Relaxed structures: Ccce AuSn4(110) on Fm-3m Cu(100)

2 cells of AuSn4(110) on 13 of Cu(100), with [1-1-2] along [015]; the film is strained by −1.2% and −4.6% in the plane and +3.8% along its normal. The learned potential PET-MAD placed the film on the substrate, for up to three pairs of terminations. DFT then relaxed up to 6 Å on each side of the interface, with the rest of the substrate held and the rest of the film rigid, and the same atoms of each slab alone.

The interface (10 Au, 91 Cu and 40 Sn atoms), relaxed in r2SCAN+rVV10:
141
Lattice="-7.5718 -5.0479 0 5.0479 -7.5718 0 0 0 40.32" pbc="T T F"
Cu -2.524 -10.097 7.213
Cu 0 -10.097 7.213
Cu -5.048 -7.573 7.213
Cu -2.524 -7.573 7.213
Cu 0 -7.573 7.213
Cu 2.524 -7.573 7.213
Cu -5.048 -5.049 7.213
Cu -2.524 -5.049 7.213
Cu 0 -5.049 7.213
Cu 2.524 -5.049 7.213
Cu -2.524 -2.525 7.213
Cu 0 -2.525 7.213
Cu 0 -0.001 7.213
Cu -1.263 -11.359 8.931
Cu -3.787 -8.835 8.931
Cu -1.263 -8.835 8.931
Cu 1.261 -8.835 8.931
Cu -6.31 -6.311 8.931
Cu -3.787 -6.311 8.931
Cu -1.263 -6.311 8.931
Cu 1.261 -6.311 8.931
Cu 3.785 -6.311 8.931
Cu -3.787 -3.787 8.931
Cu -1.263 -3.787 8.931
Cu 1.261 -3.787 8.931
Cu -1.263 -1.263 8.931
Cu -2.523 -10.095 10.709
Cu 0.001 -10.095 10.709
Cu -5.047 -7.571 10.709
Cu -2.523 -7.571 10.709
Cu 0.001 -7.571 10.709
Cu 2.525 -7.571 10.709
Cu -7.571 -5.047 10.709
Cu -5.047 -5.047 10.709
Cu -2.523 -5.047 10.709
Cu 0.001 -5.047 10.709
Cu 2.525 -5.047 10.709
Cu -2.523 -2.523 10.709
Cu 0.001 -2.523 10.709
Cu -1.262 -11.358 12.463
Cu -3.786 -8.834 12.463
Cu -1.262 -8.834 12.463
Cu 1.262 -8.834 12.463
Cu -6.31 -6.31 12.463
Cu -3.786 -6.31 12.463
Cu -1.262 -6.31 12.463
Cu 1.262 -6.31 12.463
Cu 3.786 -6.31 12.463
Cu -3.786 -3.786 12.463
Cu -1.262 -3.786 12.463
Cu 1.262 -3.786 12.463
Cu -1.262 -1.262 12.463
Cu -2.533 -10.08 14.22
Cu 0.008 -10.079 14.228
Cu -5.048 -7.584 14.239
Cu -2.522 -7.555 14.231
Cu 2.51 -7.573 14.239
Cu 0.003 -7.549 14.24
Cu -5.036 -5.06 14.231
Cu -2.5 -5.055 14.239
Cu 2.502 -5.044 14.244
Cu -2.51 -2.523 14.232
Cu -0.009 -2.55 14.226
Cu -0.014 -0.014 14.218
Cu -0.002 -5.05 14.258
Cu -1.272 -11.351 15.911
Cu -3.793 -8.827 15.997
Cu -1.263 -8.781 15.988
Cu 1.259 -8.814 16.003
Cu -6.333 -6.349 15.967
Cu -3.759 -6.321 16.013
Cu 3.76 -6.314 15.966
Cu -3.745 -3.783 15.957
Cu 1.234 -3.783 16.049
Cu -1.259 -1.3 16.006
Cu -1.242 -6.306 16.072
Cu 1.249 -6.292 16.064
Cu -1.256 -3.803 16.071
Cu -5.073 -5.006 17.603
Cu -2.505 -10.126 17.654
Cu -0.015 -10.082 17.666
Cu 2.577 -7.613 17.745
Cu -7.561 -5.046 17.708
Cu -2.529 -7.61 17.848
Cu -5.05 -7.539 17.778
Cu 2.557 -5.023 17.809
Cu -2.591 -2.537 17.826
Cu 0.014 -7.584 17.917
Cu -2.535 -5.068 17.859
Cu -0.001 -5.05 17.927
Cu -0.035 -2.474 17.882
Au -1.244 -11.37 19.65
Sn -4.281 -5.947 19.825
Au 1.354 -3.638 19.84
Sn 1.679 -6.464 19.913
Sn -3.32 -9.375 19.994
Sn -1.491 -3.712 19.991
Sn 0.914 -9.493 20.074
Sn -0.852 -0.664 20.139
Sn -1.424 -7.008 20.253
Sn -5.762 -7.174 22.072
Sn -5.582 -3.746 22.324
Sn 0.976 -5.089 22.562
Sn -2.654 -4.063 22.786
Sn -3.676 -10.409 22.888
Au -1.337 -6.55 22.942
Au -0.222 -0.415 22.904
Sn 2.315 -8.667 23.906
Sn -3.687 -7.32 24.108
Sn -0.846 -9.017 24.192
Sn 0.263 -2.714 24.617
Sn -2.105 -12.077 25.53
Sn -0.843 -5.767 25.53
Au -3.418 -9.587 25.756
Au -2.156 -3.277 25.756
Sn 1.999 -6.346 26.008
Sn -4.311 -5.084 26.008
Sn 0.812 -9.338 27.023
Sn -5.498 -8.076 27.023
Sn -2.19 -7.644 27.474
Sn -0.928 -1.334 27.474
Sn -3.351 -10.588 28.501
Sn -2.089 -4.278 28.501
Au 2.099 -7.389 28.727
Au -4.211 -6.127 28.727
Sn -0.535 -11.256 28.944
Sn 0.727 -4.946 28.944
Sn -0.457 -7.849 29.978
Sn 0.805 -1.539 29.978
Sn -3.725 -8.309 30.511
Sn -2.463 -2 30.511
Au 0.042 -10.243 31.464
Sn 2.675 -6.411 31.453
Sn -3.635 -5.149 31.453
Au 1.304 -3.933 31.464
Sn -1.978 -12.024 32.142
Sn -0.716 -5.714 32.142
Sn -1.837 -8.544 32.931
Sn -0.575 -2.234 32.931
Sn 1.233 -8.388 33.241
Sn -5.077 -7.126 33.241

The strained slab of Ccce AuSn4(110) alone (10 Au and 40 Sn atoms), relaxed in r2SCAN+rVV10:
50
Lattice="-7.5718 -5.0479 0 5.0479 -7.5718 0 0 0 26.88" pbc="T T F"
Sn 1.957 -5.956 6.651
Sn -4.35 -4.692 6.653
Sn -2.881 -11.912 7.021
Sn -1.618 -5.606 7.018
Au -0.811 -10.128 7.332
Au 0.451 -3.819 7.331
Sn -2.73 -8.264 7.73
Sn -1.467 -1.954 7.728
Sn 0.72 -8.095 8.235
Sn -5.59 -6.832 8.232
Sn -3.864 -10.539 9.635
Sn -2.601 -4.23 9.63
Au -1.412 -6.788 9.821
Sn 0.848 -5.174 9.751
Sn -5.461 -3.913 9.752
Au -0.149 -0.478 9.82
Sn 2.364 -8.626 10.878
Sn -3.947 -7.363 10.877
Sn -0.961 -9.045 11.412
Sn 0.301 -2.735 11.411
Sn -2.119 -12.101 12.447
Sn -0.857 -5.791 12.447
Au -3.432 -9.611 12.674
Au -2.17 -3.301 12.674
Sn 1.986 -6.37 12.926
Sn -4.324 -5.108 12.926
Sn 0.798 -9.363 13.94
Sn -5.512 -8.101 13.94
Sn -2.204 -7.668 14.391
Sn -0.942 -1.359 14.391
Sn -3.365 -10.612 15.419
Sn -2.103 -4.302 15.419
Au 2.085 -7.413 15.644
Au -4.225 -6.152 15.644
Sn -0.549 -11.28 15.862
Sn 0.713 -4.971 15.862
Sn -0.471 -7.873 16.895
Sn 0.791 -1.564 16.895
Sn -3.739 -8.334 17.428
Sn -2.477 -2.024 17.428
Au 0.029 -10.267 18.381
Sn 2.661 -6.436 18.37
Sn -3.649 -5.174 18.37
Au 1.291 -3.958 18.381
Sn -1.992 -12.048 19.059
Sn -0.73 -5.739 19.059
Sn -1.85 -8.568 19.848
Sn -0.589 -2.258 19.848
Sn 1.219 -8.412 20.159
Sn -5.091 -7.15 20.159

The interface (10 Au, 91 Cu and 40 Sn atoms), relaxed in r2SCAN+rVV10:
141
Lattice="-7.5718 -5.0479 0 5.0479 -7.5718 0 0 0 40.32" pbc="T T F"
Cu -2.524 -10.097 6.921
Cu 0 -10.097 6.921
Cu -5.048 -7.573 6.921
Cu -2.524 -7.573 6.921
Cu 0 -7.573 6.921
Cu 2.524 -7.573 6.921
Cu -5.048 -5.049 6.921
Cu -2.524 -5.049 6.921
Cu 0 -5.049 6.921
Cu 2.524 -5.049 6.921
Cu -2.524 -2.525 6.921
Cu 0 -2.525 6.921
Cu 0 -0.001 6.921
Cu -1.263 -11.359 8.639
Cu -3.787 -8.835 8.639
Cu -1.263 -8.835 8.639
Cu 1.261 -8.835 8.639
Cu -6.31 -6.311 8.639
Cu -3.787 -6.311 8.639
Cu -1.263 -6.311 8.639
Cu 1.261 -6.311 8.639
Cu 3.785 -6.311 8.639
Cu -3.787 -3.787 8.639
Cu -1.263 -3.787 8.639
Cu 1.261 -3.787 8.639
Cu -1.263 -1.263 8.639
Cu -2.523 -10.095 10.417
Cu 0.001 -10.095 10.417
Cu -5.047 -7.571 10.417
Cu -2.523 -7.571 10.417
Cu 0.001 -7.571 10.417
Cu 2.525 -7.571 10.417
Cu -7.571 -5.047 10.417
Cu -5.047 -5.047 10.417
Cu -2.523 -5.047 10.417
Cu 0.001 -5.047 10.417
Cu 2.525 -5.047 10.417
Cu -2.523 -2.523 10.417
Cu 0.001 -2.523 10.417
Cu -1.262 -11.358 12.171
Cu -3.786 -8.834 12.171
Cu -1.262 -8.834 12.171
Cu 1.262 -8.834 12.171
Cu -6.31 -6.31 12.171
Cu -3.786 -6.31 12.171
Cu -1.262 -6.31 12.171
Cu 1.262 -6.31 12.171
Cu 3.786 -6.31 12.171
Cu -3.786 -3.786 12.171
Cu -1.262 -3.786 12.171
Cu 1.262 -3.786 12.171
Cu -1.262 -1.262 12.171
Cu -2.532 -10.088 13.936
Cu 0.007 -10.094 13.944
Cu -5.049 -7.573 13.94
Cu -2.521 -7.564 13.937
Cu -0.003 -7.574 13.944
Cu 2.521 -7.575 13.935
Cu -5.044 -5.052 13.949
Cu 0 -5.052 13.95
Cu -2.528 -2.524 13.939
Cu 0.004 -2.531 13.937
Cu -0.008 -0.006 13.94
Cu -2.523 -5.044 13.957
Cu 2.519 -5.046 13.952
Cu -1.269 -11.352 15.688
Cu -3.783 -8.807 15.721
Cu -1.271 -8.825 15.699
Cu 1.278 -8.829 15.722
Cu -6.328 -6.327 15.706
Cu -3.784 -6.332 15.723
Cu -1.264 -6.31 15.72
Cu 1.255 -6.333 15.712
Cu 3.779 -6.315 15.694
Cu -3.775 -3.78 15.72
Cu -1.257 -3.768 15.713
Cu 1.264 -3.78 15.722
Cu -1.276 -1.281 15.714
Cu 0 -10.064 17.435
Cu -5.059 -5.068 17.434
Cu 2.542 -5.068 17.45
Cu -0.02 -0.013 17.439
Cu -2.546 -10.081 17.461
Cu 0.021 -7.595 17.514
Cu 2.505 -7.595 17.517
Cu -5.04 -7.55 17.531
Cu -2.531 -5.056 17.479
Cu 0.008 -5.048 17.45
Cu -2.521 -7.574 17.551
Cu -2.506 -2.51 17.55
Cu -0.036 -2.514 17.557
Sn -3.952 -3.782 19.437
Sn 3.881 -6.383 19.469
Sn -1.168 -6.148 19.54
Sn 1.393 -3.96 19.488
Sn -1.3 -9.209 19.593
Sn -6.37 -5.997 19.577
Au -1.225 -3.059 19.937
Sn 1.357 -7.173 20.963
Sn -3.326 -6.048 21.598
Sn -3.104 -2.345 21.998
Sn -4.847 -8.601 22.072
Au 3.91 -6.035 22.235
Sn -6.971 -5.596 22.492
Sn -1.238 -9.798 22.582
Sn -0.275 -3.379 22.75
Au 1.313 -5.747 23.419
Au -4.668 -4.359 23.429
Sn -1.13 -7.012 23.512
Sn 2.414 -8.114 24.517
Sn -4.123 -6.885 24.619
Sn -3.684 -10.165 25.011
Sn -2.422 -3.855 25.011
Sn 0.674 -5.07 26.028
Sn -5.636 -3.808 26.028
Au 4.482 -7.619 26.276
Au -1.828 -6.357 26.276
Sn -0.034 -8.531 26.501
Sn 1.228 -2.221 26.501
Sn -3.338 -8.449 27.52
Sn -2.076 -2.139 27.52
Sn 2.602 -6.29 27.982
Sn -3.708 -5.028 27.982
Sn -0.85 -6.247 29.014
Sn -7.16 -4.985 29.014
Au 1.047 -8.334 29.137
Au -5.263 -7.072 29.137
Sn -1.315 -9.78 29.481
Sn -0.053 -3.47 29.481
Sn 2.789 -4.54 30.599
Sn -3.521 -3.278 30.599
Sn 3.076 -7.645 30.997
Sn -3.234 -6.383 30.997
Au -2.403 -8.877 31.882
Au -1.141 -2.567 31.882
Sn 0.105 -7.604 31.954
Sn -6.205 -6.342 31.954
Sn -0.794 -10.988 32.532
Sn 0.468 -4.678 32.532
Sn 1.73 -9.612 33.523
Sn -4.58 -8.35 33.523

The strained slab of Ccce AuSn4(110) alone (10 Au and 40 Sn atoms), relaxed in r2SCAN+rVV10:
50
Lattice="-7.5718 -5.0479 0 5.0479 -7.5718 0 0 0 28" pbc="T T F"
Sn 2.699 -4.814 6.717
Sn -3.611 -3.552 6.717
Sn -0.316 -8.845 7.667
Sn 0.946 -2.535 7.668
Au -2.637 -10.123 8.319
Sn 0.423 -6.031 8.294
Sn -5.887 -4.769 8.294
Au -1.375 -3.813 8.32
Sn 3.158 -7.048 9.205
Sn -3.152 -5.787 9.205
Sn -4.597 -8.612 9.635
Sn -3.335 -2.302 9.635
Sn -1.307 -9.707 10.725
Sn -0.045 -3.397 10.725
Au 1.571 -5.677 11.125
Au -4.739 -4.415 11.125
Sn -0.977 -6.817 11.223
Sn 0.284 -0.507 11.223
Sn 2.219 -8.159 12.27
Sn -4.091 -6.897 12.27
Sn -3.722 -10.198 12.747
Sn -2.46 -3.888 12.747
Sn 0.636 -5.103 13.764
Sn -5.674 -3.841 13.764
Au 4.444 -7.652 14.012
Au -1.866 -6.39 14.012
Sn -0.072 -8.564 14.237
Sn 1.19 -2.254 14.237
Sn -3.376 -8.482 15.256
Sn -2.114 -2.173 15.256
Sn 2.564 -6.323 15.718
Sn -3.746 -5.061 15.718
Sn -0.888 -6.28 16.75
Sn -7.198 -5.018 16.75
Au 1.009 -8.367 16.872
Au -5.301 -7.105 16.872
Sn -1.353 -9.813 17.217
Sn -0.091 -3.503 17.217
Sn 2.751 -4.573 18.335
Sn -3.559 -3.311 18.335
Sn 3.038 -7.678 18.733
Sn -3.272 -6.416 18.733
Au -2.441 -8.91 19.618
Au -1.179 -2.6 19.618
Sn 0.067 -7.637 19.69
Sn -6.242 -6.375 19.69
Sn -0.832 -11.021 20.268
Sn 0.43 -4.711 20.268
Sn 1.692 -9.645 21.259
Sn -4.618 -8.383 21.259

The interface (10 Au, 91 Cu and 40 Sn atoms), relaxed in r2SCAN+rVV10:
141
Lattice="-7.5718 -5.0479 0 5.0479 -7.5718 0 0 0 40.32" pbc="T T F"
Cu -2.524 -10.097 7.134
Cu 0 -10.097 7.134
Cu -5.048 -7.573 7.134
Cu -2.524 -7.573 7.134
Cu 0 -7.573 7.134
Cu 2.524 -7.573 7.134
Cu -5.048 -5.049 7.134
Cu -2.524 -5.049 7.134
Cu 0 -5.049 7.134
Cu 2.524 -5.049 7.134
Cu -2.524 -2.525 7.134
Cu 0 -2.525 7.134
Cu 0 -0.001 7.134
Cu -1.263 -11.359 8.852
Cu -3.787 -8.835 8.852
Cu -1.263 -8.835 8.852
Cu 1.261 -8.835 8.852
Cu -6.31 -6.311 8.852
Cu -3.787 -6.311 8.852
Cu -1.263 -6.311 8.852
Cu 1.261 -6.311 8.852
Cu 3.785 -6.311 8.852
Cu -3.787 -3.787 8.852
Cu -1.263 -3.787 8.852
Cu 1.261 -3.787 8.852
Cu -1.263 -1.263 8.852
Cu -2.523 -10.095 10.63
Cu 0.001 -10.095 10.63
Cu -5.047 -7.571 10.63
Cu -2.523 -7.571 10.63
Cu 0.001 -7.571 10.63
Cu 2.525 -7.571 10.63
Cu -7.571 -5.047 10.63
Cu -5.047 -5.047 10.63
Cu -2.523 -5.047 10.63
Cu 0.001 -5.047 10.63
Cu 2.525 -5.047 10.63
Cu -2.523 -2.523 10.63
Cu 0.001 -2.523 10.63
Cu -1.262 -11.358 12.383
Cu -3.786 -8.834 12.383
Cu -1.262 -8.834 12.383
Cu 1.262 -8.834 12.383
Cu -6.31 -6.31 12.383
Cu -3.786 -6.31 12.383
Cu -1.262 -6.31 12.383
Cu 1.262 -6.31 12.383
Cu 3.786 -6.31 12.383
Cu -3.786 -3.786 12.383
Cu -1.262 -3.786 12.383
Cu 1.262 -3.786 12.383
Cu -1.262 -1.262 12.383
Cu -2.544 -7.569 14.15
Cu -0.014 -7.559 14.149
Cu 2.523 -7.582 14.148
Cu -2.543 -10.11 14.155
Cu -0.007 -10.11 14.154
Cu -5.076 -7.58 14.156
Cu -5.053 -5.076 14.151
Cu -2.529 -5.053 14.161
Cu 2.504 -5.059 14.165
Cu -0.01 -5.047 14.161
Cu -2.515 -2.532 14.159
Cu -0.005 -2.534 14.167
Cu -0.016 -0.029 14.153
Cu -1.29 -11.427 15.891
Cu -3.83 -8.828 15.91
Cu -1.283 -8.831 15.862
Cu 1.271 -8.826 15.89
Cu 3.757 -6.353 15.917
Cu -3.821 -6.342 15.937
Cu -1.294 -6.298 15.941
Cu 1.229 -6.324 15.939
Cu -3.791 -3.81 15.895
Cu -6.34 -6.341 15.974
Cu -1.259 -3.796 15.957
Cu 1.231 -3.801 15.96
Cu -1.262 -1.291 15.97
Cu -0.02 -10.129 17.547
Cu -2.536 -10.118 17.557
Cu -2.571 -7.605 17.689
Cu -0.043 -7.622 17.664
Cu 2.476 -7.568 17.72
Cu -5.072 -5.088 17.713
Cu 2.521 -5.058 17.683
Cu -2.606 -5.022 17.703
Cu -2.569 -2.546 17.706
Cu -5.059 -7.601 17.788
Cu -0.046 -5.103 17.784
Cu -0.017 -2.598 17.806
Cu -0.025 -0.02 17.795
Au -1.238 -9.111 19.589
Au -1.355 -1.358 19.711
Sn -3.579 -10.933 19.805
Sn -1.69 -6.201 19.787
Sn -4.14 -3.607 19.759
Sn -6.101 -6.175 19.935
Sn 1.362 -4.164 19.866
Sn 1.108 -7.62 20.078
Sn -1.887 -3.279 21.679
Sn -2.336 -9.222 22.105
Sn -3.369 -6.26 22.332
Sn 3.323 -7.754 22.402
Sn 0.664 -4.529 22.802
Sn 0.111 -7.511 23.126
Sn -6.364 -6.342 23.055
Sn -0.739 -11.063 23.845
Au 1.751 -9.74 23.82
Au -4.519 -8.468 23.796
Sn -2.418 -4.669 24.799
Sn 3.702 -5.897 24.864
Sn -2.183 -7.912 25.342
Sn -0.921 -1.602 25.342
Sn 0.913 -9.127 26.359
Sn -5.397 -7.865 26.359
Au -1.589 -10.414 26.608
Au -0.327 -4.104 26.608
Sn 1.467 -6.278 26.832
Sn -4.843 -5.016 26.832
Sn 4.472 -7.459 27.852
Sn -1.837 -6.197 27.852
Sn -3.518 -9.227 28.277
Sn -2.256 -2.917 28.277
Sn -0.633 -10.418 29.644
Sn 0.134 -7.603 29.615
Sn -6.176 -6.341 29.615
Au 2.549 -6.157 29.551
Au -3.761 -4.895 29.551
Sn 0.629 -4.108 29.644
Sn 2.964 -8.741 30.647
Sn -3.346 -7.479 30.647
Sn -2.991 -10.814 31.573
Sn -1.729 -4.504 31.573
Au -0.984 -7.038 32.147
Au 0.278 -0.728 32.147
Sn 1.511 -5.873 32.332
Sn -4.799 -4.611 32.332
Sn 0.549 -9.24 32.576
Sn 1.811 -2.931 32.576
Sn -2.924 -8.482 33.491
Sn -1.662 -2.172 33.491

The strained slab of Ccce AuSn4(110) alone (10 Au and 40 Sn atoms), relaxed in r2SCAN+rVV10:
50
Lattice="-7.5718 -5.0479 0 5.0479 -7.5718 0 0 0 26.88" pbc="T T F"
Sn 3.706 -6.997 6.516
Sn -2.608 -5.729 6.523
Sn 0.878 -6.438 7.315
Sn -5.435 -5.171 7.319
Sn 0.376 -9.973 7.699
Sn 1.63 -3.668 7.709
Au -1.369 -7.845 7.842
Au -0.106 -1.535 7.847
Sn -3.149 -9.805 8.35
Sn -1.882 -3.497 8.363
Sn 2.925 -7.79 9.361
Sn -3.384 -6.53 9.364
Sn -1.027 -11.116 10.318
Sn 0.234 -4.809 10.333
Sn -0.142 -7.696 10.414
Sn -6.448 -6.431 10.418
Au -4.774 -8.73 10.49
Au -3.512 -2.419 10.491
Sn 3.404 -6.096 11.732
Sn -2.909 -4.833 11.733
Sn -2.517 -8.288 12.184
Sn -1.255 -1.979 12.184
Sn 0.579 -9.504 13.201
Sn 1.841 -3.194 13.201
Au -1.923 -10.791 13.449
Au -0.661 -4.481 13.449
Sn 1.133 -6.655 13.674
Sn -5.177 -5.393 13.674
Sn 4.138 -7.835 14.693
Sn -2.171 -6.573 14.693
Sn -3.852 -9.604 15.119
Sn -2.59 -3.294 15.119
Au 2.215 -6.533 16.392
Au -4.094 -5.271 16.392
Sn -0.967 -10.794 16.485
Sn -0.2 -7.98 16.457
Sn 0.295 -4.484 16.485
Sn 1.062 -1.67 16.457
Sn 2.63 -9.117 17.488
Sn -3.679 -7.855 17.488
Sn -3.325 -11.191 18.415
Sn -2.063 -4.881 18.415
Au -1.318 -7.415 18.988
Au -0.056 -1.105 18.988
Sn 1.177 -6.249 19.173
Sn -5.133 -4.987 19.173
Sn 0.215 -9.617 19.418
Sn 1.477 -3.307 19.418
Sn -3.258 -8.858 20.332
Sn -1.996 -2.548 20.332
